Relaxed crystal structures

LiMnCuAl (F-43m), relaxed in r2SCAN:
{"group": "F-43m", "cell": {"a": 5.967}, "sites": [["Mn", "4a", 0, 0, 0], ["Al", "4b", 0.5, 0.5, 0.5], ["Cu", "4c", 0.25, 0.25, 0.25], ["Li", "4d", 0.75, 0.75, 0.75]]}
